Relaxed point defects in CaIr2O4 (Fd-3m)

Each is one defect in a periodic cell, named by the atoms that it adds and removes. Nearby atoms may have rearranged, and its site needn't be the most stable one. Unless it was free, the lattice is the bulk crystal's, which may come from another functional.

One interstitial Ir atom (Ca12Ir25O48, charge +1), loosely relaxed in r2SCAN:
85
Lattice="-8.9765 -4.4883 4.4883 -4.4883 4.4883 8.9765 -4.4883 8.9765 -4.4883" pbc="T T T"
Ir -4.426 6.772 -2.275
O -6.494 6.894 -2.1
O -6.486 8.812 -0.33
O -4.601 7.005 -0.228
O -10.939 4.313 -0.065
Ir -2.314 2.271 -0.006
Ir -6.647 6.777 -0.015
Ir -8.867 4.506 0.071
O -6.795 4.726 0.217
O -4.397 2.058 0.259
O -8.678 6.551 0.274
Ca -12.297 5.729 1.044
Ca -7.875 1.12 1.191
Ca -7.409 9.854 1.399
O -4.218 0.094 1.958
O -2.433 2.011 2.042
Ir -2.175 -0.032 2.126
O -11.354 2.038 2.055
O -8.598 4.707 2.116
O -6.773 6.636 2.075
Ir -4.443 2.117 2.336
O -6.577 2.521 2.348
Ir -6.56 4.542 2.264
Ir -8.858 6.746 2.306
O -9.212 -0.25 2.39
O -13.559 4.358 2.354
O -10.926 6.934 2.424
O -4.501 4.163 2.49
O -9.123 8.78 2.454
Ca -5.368 -1.454 3.142
Ca -10.181 3.529 3.231
Ca -5.474 7.87 3.456
O -11.032 8.91 4.196
O -9.227 -2.027 4.29
O -11.027 -0.137 4.297
Ir -7.412 2.328 4.277
O -3.989 2.35 4.341
O -6.413 4.171 4.314
Ir -8.972 -0.006 4.428
Ir -13.437 4.579 4.423
O -9.124 6.948 4.371
Ir -5.428 0.982 4.524
Ir -11.193 6.804 4.479
Ir -8.963 9.021 4.484
O -6.923 -0.445 4.638
Ir -4.39 4.347 4.563
O -13.263 6.656 4.635
O -8.734 11.082 4.639
O -11.388 4.768 4.692
O -6.912 9.151 4.658
O -9.37 2.016 4.766
Ca -12.378 1.143 5.573
Ca -7.861 5.458 5.569
Ca -12.306 10.083 5.577
O -7.212 2.049 6.433
O -8.782 0.048 6.504
O -13.365 4.779 6.503
O -11.388 6.589 6.522
O -8.807 9.205 6.543
Ir -6.699 -0.027 6.635
O -4.297 4.602 6.625
Ir -11.303 4.516 6.745
Ir -13.435 6.836 6.716
Ir -6.763 8.964 6.721
Ir -9.211 2.127 6.793
Ir -15.688 9.054 6.848
O -9.28 4.189 6.878
O -6.677 6.889 6.914
O -11.25 2.451 7.006
O -15.46 7.041 6.968
O -13.61 8.908 6.987
Ca -5.685 3.212 7.746
Ca -10.08 7.854 7.836
Ca -10.217 -1.116 7.891
O -11.092 4.33 8.813
O -13.567 6.935 8.785
O -9.236 2.418 8.86
Ir -9.01 4.472 8.928
O -6.931 4.69 9.028
Ir -15.636 6.741 8.993
Ir -11.319 2.275 9.056
O -13.371 1.924 9.202
O -11.357 0.232 9.29
O -11.549 2.097 11.093
Ir -13.576 2.179 11.231

O in place of one Ca atom (Ca11Ir24O49, charge -2), loosely relaxed in r2SCAN:
84
Lattice="-8.9765 -4.4883 4.4883 -4.4883 4.4883 8.9765 -4.4883 8.9765 -4.4883" pbc="T T T"
Ir -2.281 4.471 -2.224
Ir -4.544 6.653 -2.204
Ir -6.821 8.922 -2.197
O -6.638 6.826 -2.037
O -4.836 8.634 -1.911
O -11.034 4.299 -0.177
O -4.695 6.841 -0.111
O -6.628 8.767 -0.1
Ir -2.254 2.198 0.015
Ir -8.978 4.476 -0.006
Ir -6.757 6.698 0.03
O -4.313 2.048 0.209
O -6.905 4.646 0.157
O -8.801 6.531 0.209
Ca -7.913 10.219 1.144
Ca -7.925 1.181 1.216
O -12.85 5.074 1.641
O -4.364 0.146 2.114
O -11.452 2.046 2.096
O -2.42 2.007 2.089
O -8.736 4.656 2.056
O -6.892 6.536 2.081
Ir -6.699 4.469 2.222
Ir -4.479 2.233 2.263
Ir -8.961 6.718 2.269
O -9.213 -0.186 2.432
O -6.523 2.425 2.407
O -4.636 4.292 2.388
O -11.013 6.897 2.435
O -9.142 8.783 2.44
Ca -10.901 4.288 2.457
Ca -5.646 7.858 3.387
Ca -5.71 -1.212 3.458
O -9.182 -2.081 4.284
O -11.053 -0.231 4.307
O -4.673 2.458 4.295
O -6.533 4.295 4.26
O -9.152 6.892 4.34
O -11.032 8.757 4.295
Ir -8.991 0.019 4.49
Ir -6.752 2.251 4.497
Ir -4.463 4.504 4.453
Ir -11.236 6.703 4.486
Ir -8.992 8.961 4.496
Ir -13.511 4.448 4.562
O -6.935 0.196 4.673
O -8.793 2.064 4.674
O -11.444 4.634 4.692
O -13.311 6.518 4.664
O -6.938 9.157 4.694
O -8.832 11.026 4.706
Ca -12.396 10.075 5.468
Ca -7.85 5.454 5.604
Ca -12.207 1.109 5.66
O -8.78 0.236 6.543
O -6.92 2.063 6.536
O -4.318 4.688 6.487
O -11.439 6.567 6.55
O -13.308 4.678 6.582
O -8.834 9.119 6.564
Ir -6.725 0.019 6.725
Ir -8.965 2.268 6.72
Ir -13.495 6.745 6.722
Ir -11.239 4.507 6.758
Ca -9.153 -1.934 6.899
O -11.043 2.475 6.946
O -15.541 6.937 6.937
O -6.608 6.892 6.91
O -13.654 8.802 6.903
O -9.195 4.326 6.957
Ca -10.109 7.799 7.875
Ca -4.694 4.306 8.658
O -9.206 2.452 8.802
O -11.082 4.378 8.827
O -13.669 6.904 8.779
Ir -11.248 2.267 8.983
Ir -9.012 4.483 9.008
Ir -15.739 6.736 9
O -13.31 2.088 9.138
O -11.402 0.227 9.152
O -6.946 4.615 9.204
O -11.453 2.08 11.034
Ir -11.235 0.022 11.195
Ir -13.507 2.247 11.203

O in place of one Ca atom (Ca11Ir24O49, charge -4), loosely relaxed in r2SCAN:
84
Lattice="-8.9765 -4.4883 4.4883 -4.4883 4.4883 8.9765 -4.4883 8.9765 -4.4883" pbc="T T T"
Ir -4.507 6.696 -2.226
O -6.588 6.884 -2.049
O -10.926 4.203 -0.274
O -4.679 6.864 -0.14
O -6.581 8.783 -0.148
Ir -2.299 2.251 -0.045
Ir -8.926 4.462 -0.019
Ir -6.741 6.727 0.006
O -4.354 2.068 0.172
O -6.864 4.673 0.181
O -8.788 6.535 0.204
O -12.334 5.618 1.123
Ca -7.924 10.161 1.058
Ca -7.819 1.117 1.234
O -4.33 0.216 2.046
O -11.409 2.06 2.049
O -2.427 2.063 2.024
O -8.771 4.661 2.056
O -6.858 6.541 2.059
Ir -4.479 2.251 2.23
Ir -6.713 4.481 2.239
Ir -2.3 -0.008 2.253
Ir -8.918 6.736 2.277
O -9.195 -0.171 2.397
O -6.522 2.443 2.414
O -4.654 4.346 2.406
Ca -11.085 4.369 2.376
O -9.114 8.814 2.441
O -13.732 4.205 2.533
O -10.913 6.981 2.546
Ca -5.612 7.856 3.362
O -9.276 -2.007 4.187
O -11.065 -0.17 4.266
O -4.669 2.457 4.269
O -6.545 4.28 4.276
O -11.018 8.814 4.346
Ca -6.601 -2.116 4.356
O -9.094 6.92 4.365
Ir -8.989 0.03 4.473
Ir -6.742 2.231 4.493
Ir -13.476 4.461 4.534
Ir -4.47 4.495 4.467
Ir -11.182 6.737 4.541
Ir -8.967 8.988 4.491
O -6.921 0.176 4.682
O -8.778 2.057 4.683
O -11.402 4.661 4.69
O -13.255 6.534 4.671
O -6.916 9.125 4.661
O -8.782 11.042 4.676
Ca -12.4 10.162 5.535
Ca -12.227 1.117 5.643
Ca -7.85 5.441 5.611
O -8.779 0.175 6.541
O -6.932 2.063 6.528
O -4.304 4.674 6.526
O -8.799 9.126 6.543
O -13.278 4.674 6.595
O -11.399 6.541 6.601
Ir -6.713 0.037 6.749
Ir -8.968 2.229 6.719
Ir -11.219 4.482 6.748
Ir -13.452 6.728 6.718
Ir -6.747 8.983 6.713
O -6.618 6.918 6.844
Ca -9.105 -2.117 6.855
O -11.047 2.443 6.939
O -9.183 4.279 6.918
O -15.507 6.883 6.871
O -13.609 8.784 6.876
Ca -10.096 7.857 7.847
O -9.191 2.457 8.792
O -11.054 4.346 8.807
Ca -4.614 4.379 8.844
O -13.599 6.865 8.78
Ir -11.229 2.252 8.983
Ir -8.994 4.496 8.992
Ir -15.685 6.695 8.952
O -11.417 0.217 9.13
O -13.288 2.069 9.109
O -6.934 4.675 9.157
O -11.437 2.062 11.034
Ir -11.208 -0.008 11.159
Ir -13.507 2.249 11.165

O in place of one Ca atom (Ca11Ir24O49, charge -3, atomic moments summing to 0.9 μB), loosely relaxed in r2SCAN:
84
Lattice="-8.9765 -4.4883 4.4883 -4.4883 4.4883 8.9765 -4.4883 8.9765 -4.4883" pbc="T T T"
Ir -4.55 6.659 -2.197
Ir -6.835 8.915 -2.181
O -6.646 6.822 -2.022
O -4.863 8.621 -1.886
O -10.991 4.269 -0.221
O -4.695 6.832 -0.102
O -6.635 8.759 -0.084
Ir -2.282 2.203 0.008
Ir -8.966 4.472 -0.011
Ir -6.751 6.693 0.04
O -4.346 2.043 0.209
O -6.891 4.642 0.179
O -8.797 6.53 0.215
Ca -7.908 10.221 1.14
Ca -7.925 1.179 1.212
O -12.635 5.325 1.4
O -4.408 0.155 2.11
O -11.454 2.046 2.085
O -2.447 2.006 2.084
O -8.761 4.656 2.056
O -6.877 6.524 2.09
Ir -6.717 4.462 2.24
Ir -11.209 8.99 2.249
Ir -4.498 2.233 2.263
Ir -8.947 6.723 2.279
O -9.213 -0.177 2.423
O -6.544 2.417 2.42
Ca -11.002 4.336 2.408
O -4.653 4.297 2.4
O -9.129 8.796 2.437
O -10.968 6.928 2.476
Ca -5.64 7.861 3.376
Ca -5.716 -1.225 3.465
O -9.235 -2.048 4.24
O -11.07 -0.221 4.297
O -4.681 2.449 4.297
O -6.549 4.281 4.28
O -9.132 6.897 4.35
O -11.019 8.765 4.308
Ir -9.004 0.015 4.489
Ir -6.76 2.24 4.508
Ir -4.477 4.496 4.465
Ir -11.218 6.706 4.502
Ir -8.981 8.966 4.494
Ir -13.514 4.44 4.567
O -6.943 0.182 4.681
O -8.794 2.056 4.692
O -11.442 4.636 4.697
O -13.294 6.513 4.675
O -6.929 9.15 4.688
O -8.823 11.025 4.707
Ca -12.381 10.086 5.468
Ca -7.862 5.448 5.612
Ca -12.216 1.102 5.664
O -8.782 0.202 6.547
O -6.93 2.055 6.544
O -4.317 4.685 6.508
O -13.289 4.685 6.611
O -11.422 6.558 6.57
O -8.823 9.101 6.552
Ir -8.97 2.243 6.731
Ir -13.477 6.744 6.724
Ir -6.769 8.965 6.743
Ir -11.233 4.498 6.758
Ca -9.146 -2.021 6.885
O -11.05 2.462 6.945
O -15.523 6.929 6.921
O -6.622 6.896 6.898
O -13.636 8.805 6.888
O -9.186 4.3 6.958
Ca -10.104 7.819 7.872
Ca -4.67 4.338 8.745
O -9.216 2.444 8.813
O -11.088 4.37 8.827
O -13.654 6.901 8.778
Ir -11.259 2.26 8.98
Ir -9.021 4.477 9.013
Ir -15.728 6.73 8.989
O -11.42 0.225 9.143
O -13.317 2.076 9.123
O -6.961 4.619 9.215
O -11.462 2.077 11.032
Ir -11.226 0.015 11.187
Ir -13.522 2.249 11.192

O in place of one Ir atom (Ca12Ir23O49, charge +1), loosely relaxed in r2SCAN:
84
Lattice="-8.9765 -4.4883 4.4883 -4.4883 4.4883 8.9765 -4.4883 8.9765 -4.4883" pbc="T T T"
Ir -4.377 6.817 -2.176
O -4.042 4.891 -2.012
O -6.451 6.943 -2.034
O -10.981 4.322 -0.205
O -6.573 8.832 -0.203
O -4.676 6.924 -0.122
Ir -2.275 2.265 -0.037
Ir -8.924 4.487 -0.046
Ir -6.725 6.755 0.006
O -4.361 2.109 0.104
O -6.863 4.692 0.179
O -8.778 6.558 0.176
Ca -12.393 5.533 1.02
Ca -7.783 1.123 1.086
Ca -7.861 10.124 1.138
O -4.336 0.199 2.009
O -2.465 2.058 2.008
O -8.764 4.692 1.993
O -6.934 6.571 2.074
O -9.244 8.659 2.136
Ir -2.27 0.01 2.214
O -11.258 2.194 2.156
Ir -4.513 2.261 2.193
Ir -6.733 4.504 2.248
Ir -9 6.72 2.242
Ir -11.213 8.911 2.226
Ir -11.108 0.106 2.295
O -11.078 6.827 2.313
O -9.052 -0.195 2.431
O -6.565 2.453 2.443
O -4.692 4.313 2.444
O -13.692 4.372 2.403
Ca -5.599 -1.111 3.347
Ca -5.608 7.851 3.408
Ca -9.911 3.439 3.453
O -9.316 6.453 4.169
O -11.384 8.532 4.213
O -9.183 -2.081 4.292
O -10.976 -0.175 4.342
O -4.651 2.416 4.269
O -6.562 4.292 4.316
Ir -11.3 6.555 4.383
Ir -8.923 -0.036 4.508
Ir -6.7 2.226 4.499
Ir -13.501 4.486 4.469
Ir -4.494 4.473 4.498
O -6.857 0.168 4.684
O -8.737 2.004 4.693
O -11.441 4.519 4.65
O -13.371 6.544 4.653
O -8.586 11.425 4.851
O -10.522 9.184 5.286
Ca -12.361 1.068 5.585
Ca -7.82 5.614 5.662
Ca -12.42 10.217 5.707
O -11.432 6.443 6.428
O -13.31 4.615 6.517
O -8.788 0.159 6.581
O -6.874 1.994 6.57
O -4.323 4.645 6.568
Ir -8.954 2.217 6.736
Ir -11.245 4.407 6.698
Ir -13.471 6.688 6.714
Ir -15.71 8.946 6.732
O -11.018 2.357 6.909
O -9.182 4.279 6.869
O -6.537 7.02 6.884
O -13.648 8.741 6.884
O -15.524 6.885 6.986
Ca -10.196 8.02 7.514
Ca -10.148 -1.119 7.824
Ca -5.61 3.294 7.923
O -9.165 2.448 8.77
O -11.05 4.273 8.751
O -13.568 6.906 8.768
Ir -9.001 4.514 8.926
Ir -11.214 2.216 8.971
O -6.944 4.692 9.122
Ir -15.626 6.774 9.05
O -11.42 0.157 9.167
O -13.275 2.039 9.165
O -15.527 4.826 9.32
O -11.398 2.029 11.041
Ir -13.456 2.232 11.218

O in place of one Ir atom (Ca12Ir23O49, charge -1, atomic moments summing to 1.8 μB), loosely relaxed in r2SCAN:
84
Lattice="-8.9765 -4.4883 4.4883 -4.4883 4.4883 8.9765 -4.4883 8.9765 -4.4883" pbc="T T T"
Ir -4.373 6.829 -2.146
O -6.453 6.873 -2.103
O -3.983 4.949 -1.807
O -11.009 4.343 -0.253
O -6.65 8.808 -0.236
Ir -8.942 4.493 -0.112
O -4.708 6.976 -0.107
Ir -2.196 2.261 0.011
O -8.8 6.566 0.047
Ir -6.751 6.74 -0.045
O -6.879 4.674 0.107
O -4.268 2.096 0.16
Ca -12.397 5.497 1.038
Ca -7.809 1.18 1.07
Ca -7.907 10.097 1.12
O -8.761 4.619 1.915
O -4.331 0.201 2.001
O -7.002 6.576 2.012
O -2.434 2.015 2.055
Ir -9.07 6.656 2.133
O -9.274 8.654 2.12
Ir -2.276 -0.029 2.19
O -11.241 2.282 2.207
Ir -4.481 2.265 2.218
Ir -6.727 4.514 2.189
O -11.144 6.85 2.291
O -8.964 -0.164 2.428
Ir -11.043 0.172 2.408
O -6.534 2.471 2.417
O -4.662 4.332 2.412
O -13.713 4.38 2.429
Ca -5.619 -1.106 3.295
Ca -5.739 7.88 3.422
Ca -9.907 3.622 3.539
O -9.398 6.238 4.033
O -11.377 8.643 4.137
O -9.1 -2.04 4.309
O -4.665 2.476 4.286
O -6.588 4.38 4.269
Ir -11.326 6.658 4.377
O -10.941 -0.181 4.474
Ir -8.895 0.013 4.501
Ir -6.718 2.299 4.475
Ir -13.57 4.526 4.496
Ir -4.52 4.536 4.465
O -6.833 0.247 4.592
O -13.408 6.596 4.646
O -8.763 2.06 4.669
O -11.538 4.615 4.677
O -8.635 11.394 4.857
Ca -12.378 1.139 5.562
Ca -12.304 10.077 5.56
Ca -7.853 5.781 5.694
O -8.967 7.658 5.786
O -11.506 6.532 6.439
O -6.897 2.026 6.546
O -4.349 4.687 6.539
O -8.828 0.215 6.554
O -13.364 4.638 6.563
Ir -6.763 -0.05 6.668
Ir -8.973 2.266 6.716
Ir -11.276 4.486 6.71
Ir -13.529 6.712 6.7
O -13.681 8.773 6.803
O -11.037 2.43 6.889
O -9.198 4.327 6.862
O -15.602 6.869 6.999
O -6.451 7.091 6.963
Ca -10.041 7.828 7.676
Ca -10.143 -1.086 7.805
Ca -5.582 3.314 7.853
O -9.153 2.45 8.777
O -11.036 4.312 8.772
O -13.601 6.919 8.75
Ir -11.216 2.25 8.948
Ir -8.981 4.523 8.923
O -11.439 0.188 9.122
O -13.288 2.113 9.149
O -6.907 4.672 9.088
Ir -15.646 6.801 9.074
O -15.503 4.86 9.422
O -11.367 2.014 10.996
Ir -11.253 -0.033 11.179
Ir -13.416 2.276 11.223

O in place of one Ir atom (Ca12Ir23O49, charge -3, atomic moments summing to 1.9 μB), loosely relaxed in r2SCAN:
84
Lattice="-8.9765 -4.4883 4.4883 -4.4883 4.4883 8.9765 -4.4883 8.9765 -4.4883" pbc="T T T"
Ir -4.81 6.795 -2.41
O -6.82 7.133 -2.038
O -3.83 4.414 -1.206
O -11.054 4.275 -0.256
O -4.859 6.878 -0.286
O -6.629 8.862 -0.098
Ir -2.124 2.293 0.002
Ir -9.01 4.427 0.008
Ir -6.874 6.779 -0.003
O -4.223 2.081 0.125
O -6.97 4.705 0.194
O -8.917 6.496 0.181
Ca -7.705 1.145 1.045
Ca -12.442 5.431 1.023
Ca -7.973 10.139 1.205
O -4.31 0.301 2.03
O -11.693 2.113 2.109
O -2.366 2.239 2.057
O -8.816 4.576 2.081
O -6.997 6.575 2.08
Ir -4.447 2.354 2.172
Ir -6.746 4.531 2.24
Ir -9.066 6.65 2.244
O -9.249 8.633 2.18
O -8.977 -0.181 2.286
Ir -2.271 0.161 2.318
O -11.14 6.772 2.303
Ir -11.174 0.088 2.359
O -6.505 2.483 2.411
O -4.67 4.416 2.389
O -13.677 4.41 2.533
Ca -5.507 -1.172 3.248
Ca -10.135 3.251 3.313
Ca -5.707 7.882 3.423
O -11.653 8.537 4.031
O -9.02 -2.056 4.234
O -4.597 2.503 4.242
O -9.343 6.567 4.229
O -6.542 4.392 4.322
O -10.725 -0.163 4.39
Ir -8.755 -0.002 4.374
Ir -4.46 4.546 4.442
Ir -11.345 6.602 4.39
O -6.656 0.244 4.529
Ir -6.637 2.291 4.467
Ir -13.527 4.401 4.549
O -8.688 2.057 4.598
O -8.82 11.512 4.579
O -11.435 4.505 4.654
O -13.395 6.443 4.747
O -6.774 9.202 4.886
Ca -12.434 1.019 5.306
Ca -7.889 5.74 5.618
Ca -12.152 9.97 5.616
O -10.078 9.491 6.175
O -8.779 0.173 6.407
O -6.84 1.957 6.513
O -4.274 4.664 6.504
O -11.425 6.457 6.455
Ir -6.743 -0.113 6.62
O -13.258 4.558 6.627
Ir -8.907 2.212 6.67
Ir -11.183 4.417 6.695
Ir -15.681 8.911 6.68
O -10.978 2.354 6.837
Ir -13.466 6.632 6.789
O -9.09 4.282 6.875
O -6.438 6.988 6.908
O -13.626 8.705 6.916
O -15.521 6.844 6.979
Ca -10.205 7.932 7.706
Ca -5.75 3.463 7.761
Ca -9.915 -1.059 7.883
O -9.063 2.4 8.745
O -10.952 4.262 8.75
Ir -11.135 2.205 8.913
Ir -8.904 4.506 8.949
O -13.66 6.83 8.861
Ir -15.787 6.726 9.029
O -11.374 0.151 9.092
O -13.213 2.113 9.09
O -6.87 4.745 9.229
O -11.326 1.997 10.969
Ir -13.378 2.252 11.153

O in place of one Ir atom (Ca12Ir23O49, charge -5), loosely relaxed in r2SCAN:
84
Lattice="-8.9765 -4.4883 4.4883 -4.4883 4.4883 8.9765 -4.4883 8.9765 -4.4883" pbc="T T T"
O -6.433 6.924 -2.077
Ir -4.337 6.913 -2.066
O -3.945 5.055 -1.454
O -11.007 4.415 -0.32
Ir -8.931 4.536 -0.178
O -6.72 8.856 -0.225
Ir -2.174 2.222 0.013
O -8.799 6.618 -0.035
Ir -6.76 6.771 -0.039
O -4.741 7.074 -0.019
O -4.255 2.072 0.147
O -6.88 4.706 0.057
Ca -7.945 1.131 1.039
Ca -12.294 5.451 1.141
Ca -7.929 10.145 1.149
O -8.774 4.561 1.849
O -4.397 0.185 1.987
O -7.021 6.526 1.998
O -2.471 2.027 2.07
Ir -6.746 4.48 2.131
Ir -9.088 6.614 2.101
O -9.15 8.658 2.107
Ir -2.328 -0.018 2.203
O -11.204 2.299 2.24
Ir -4.513 2.254 2.187
Ir -11.167 8.997 2.247
O -11.135 6.937 2.304
O -6.576 2.414 2.371
O -4.668 4.325 2.362
O -13.788 4.5 2.438
O -8.916 -0.229 2.474
Ir -11.023 0.17 2.461
Ca -5.679 -1.096 3.307
Ca -5.829 7.875 3.447
Ca -9.899 3.661 3.565
O -9.422 5.983 3.972
O -4.686 2.48 4.25
O -6.596 4.368 4.204
O -11.38 8.675 4.244
O -9.044 -2.128 4.344
Ir -4.538 4.532 4.42
Ir -11.322 6.632 4.373
O -10.854 -0.248 4.524
Ir -8.828 -0.053 4.539
Ir -6.733 2.301 4.455
Ir -13.642 4.598 4.519
O -6.775 0.259 4.651
O -8.769 2.012 4.654
O -11.611 4.58 4.675
O -13.443 6.674 4.655
O -8.647 11.556 4.886
Ca -12.428 1.065 5.367
Ca -12.258 10.115 5.568
Ca -7.901 5.771 5.686
O -8.854 7.492 5.97
O -11.527 6.496 6.437
O -6.902 2.115 6.537
O -4.344 4.642 6.49
O -8.746 0.215 6.584
O -13.423 4.649 6.587
Ir -8.993 2.256 6.696
Ir -11.327 4.459 6.695
Ir -13.531 6.732 6.699
O -13.673 8.803 6.742
O -11.082 2.373 6.834
O -9.258 4.298 6.85
O -15.601 6.89 7.015
O -6.392 7.055 6.988
Ca -9.958 7.857 7.591
Ca -10.107 -1.073 7.749
Ca -5.544 3.333 7.891
O -13.564 6.975 8.738
O -9.184 2.433 8.755
O -11.075 4.296 8.77
Ir -11.241 2.229 8.904
Ir -9.014 4.509 8.9
O -11.45 0.166 9.052
O -13.311 2.108 9.143
O -6.947 4.631 9.094
Ir -15.614 6.855 9.104
O -15.317 4.872 9.425
O -11.327 2.004 10.945
Ir -11.245 -0.042 11.124
Ir -13.39 2.235 11.233

O in place of one Ir atom (Ca12Ir23O49, charge -2, atomic moments summing to 0.9 μB), loosely relaxed in r2SCAN:
84
Lattice="-8.9765 -4.4883 4.4883 -4.4883 4.4883 8.9765 -4.4883 8.9765 -4.4883" pbc="T T T"
Ir -4.828 6.737 -2.415
O -6.834 7.112 -2.066
O -3.825 4.427 -1.205
O -4.85 6.884 -0.315
O -11.06 4.279 -0.248
O -6.62 8.848 -0.124
Ir -2.127 2.285 0.002
Ir -9.012 4.426 0.007
Ir -6.866 6.77 -0.021
O -4.222 2.077 0.125
O -6.969 4.697 0.182
O -8.901 6.495 0.174
Ca -12.425 5.457 1.041
Ca -7.722 1.138 1.052
Ca -7.952 10.14 1.172
O -4.304 0.296 2.028
O -11.688 2.097 2.128
O -2.371 2.212 2.054
O -8.812 4.59 2.079
O -6.978 6.579 2.054
Ir -11.211 8.878 2.141
Ir -4.449 2.348 2.172
Ir -6.743 4.531 2.231
Ir -9.044 6.661 2.237
O -9.236 8.641 2.164
O -8.999 -0.177 2.315
Ir -2.268 0.14 2.297
O -11.116 6.787 2.312
Ir -11.173 0.079 2.364
O -6.509 2.484 2.408
O -4.669 4.412 2.384
O -13.668 4.342 2.502
Ca -5.517 -1.167 3.249
Ca -10.119 3.262 3.326
Ca -5.701 7.884 3.413
O -11.565 8.561 4.05
O -9.026 -2.065 4.241
O -4.601 2.506 4.238
O -9.328 6.58 4.215
O -6.544 4.388 4.31
O -10.728 -0.171 4.397
Ir -8.758 -0.01 4.395
Ir -4.464 4.548 4.438
Ir -11.324 6.618 4.395
O -6.665 0.243 4.542
Ir -6.64 2.291 4.466
Ir -13.518 4.406 4.522
O -8.69 2.048 4.608
O -11.434 4.527 4.642
O -13.381 6.45 4.73
O -8.821 11.572 4.669
O -6.764 9.206 4.9
Ca -12.419 1.03 5.326
Ca -7.883 5.727 5.612
Ca -12.216 9.958 5.608
O -10.09 9.488 6.214
O -8.765 0.171 6.436
O -6.836 1.965 6.516
O -4.28 4.673 6.501
O -11.43 6.468 6.459
O -13.266 4.564 6.596
Ir -8.907 2.212 6.678
Ir -11.188 4.424 6.688
Ir -15.69 8.916 6.684
O -10.978 2.362 6.838
Ir -13.477 6.635 6.778
O -9.098 4.283 6.873
O -6.446 6.99 6.911
O -13.64 8.702 6.92
O -15.536 6.846 6.993
Ca -5.75 3.478 7.741
Ca -10.188 7.885 7.749
Ca -9.954 -1.066 7.87
O -9.075 2.405 8.75
O -10.964 4.27 8.742
Ir -11.144 2.211 8.914
Ir -8.915 4.505 8.945
O -13.683 6.825 8.853
Ir -15.791 6.735 9.047
O -11.379 0.158 9.099
O -13.222 2.117 9.094
O -6.876 4.735 9.212
O -11.335 1.999 10.971
Ir -13.385 2.257 11.159

O in place of one Ir atom (Ca12Ir23O49, charge -4, atomic moments summing to 0.9 μB), loosely relaxed in r2SCAN:
84
Lattice="-8.9765 -4.4883 4.4883 -4.4883 4.4883 8.9765 -4.4883 8.9765 -4.4883" pbc="T T T"
Ir -4.834 6.797 -2.417
O -6.863 7.122 -2.029
O -3.834 4.5 -1.123
O -11.06 4.272 -0.271
O -4.883 6.891 -0.29
O -6.644 8.868 -0.088
Ir -2.109 2.284 0.014
Ir -9.017 4.426 0.005
Ir -6.89 6.783 0.005
O -4.211 2.078 0.119
O -6.978 4.707 0.193
O -8.936 6.494 0.178
Ca -7.698 1.16 1.022
Ca -12.441 5.403 1.03
Ca -7.991 10.137 1.221
O -4.325 0.301 2.025
O -11.721 2.129 2.095
O -2.371 2.227 2.069
O -8.821 4.565 2.08
O -7.007 6.58 2.092
Ir -4.45 2.357 2.166
Ir -6.75 4.536 2.24
Ir -9.078 6.641 2.243
O -9.266 8.631 2.172
O -8.847 -0.22 2.282
Ir -2.287 0.152 2.327
O -11.155 6.763 2.299
Ir -11.122 0.13 2.421
O -6.507 2.491 2.403
O -4.672 4.421 2.384
O -13.696 4.417 2.543
Ca -5.516 -1.178 3.235
Ca -10.148 3.218 3.297
Ca -5.708 7.892 3.441
O -11.698 8.535 4.013
O -4.598 2.5 4.236
O -9.341 6.559 4.236
O -8.998 -2.066 4.253
O -6.545 4.402 4.327
Ir -8.752 -0.009 4.376
Ir -4.461 4.541 4.436
Ir -11.351 6.602 4.391
O -10.726 -0.187 4.45
O -6.647 0.253 4.503
Ir -6.637 2.295 4.458
O -8.685 2.054 4.591
Ir -13.537 4.402 4.555
O -8.82 11.503 4.572
O -11.439 4.498 4.651
O -13.4 6.442 4.752
O -6.731 9.187 4.896
Ca -12.432 1.049 5.31
Ca -7.866 5.791 5.63
Ca -12.167 9.967 5.604
O -10.103 9.49 6.11
O -8.805 0.19 6.408
O -6.841 1.952 6.501
O -4.278 4.627 6.5
O -11.412 6.464 6.459
Ir -6.764 -0.119 6.602
O -13.251 4.557 6.633
Ir -8.906 2.223 6.661
Ir -11.176 4.423 6.692
Ir -15.679 8.888 6.668
O -10.972 2.364 6.833
Ir -13.457 6.631 6.792
O -9.077 4.301 6.865
O -6.404 7.021 6.934
O -13.626 8.703 6.912
O -15.512 6.824 6.973
Ca -10.156 7.99 7.676
Ca -5.759 3.449 7.769
Ca -9.905 -1.068 7.876
O -9.061 2.403 8.734
O -10.95 4.258 8.745
Ir -11.128 2.201 8.905
Ir -8.904 4.507 8.943
O -13.66 6.835 8.858
Ir -15.791 6.716 9.031
O -11.372 0.142 9.077
O -13.206 2.105 9.1
O -6.872 4.727 9.236
O -11.309 1.969 10.959
Ir -13.358 2.231 11.168
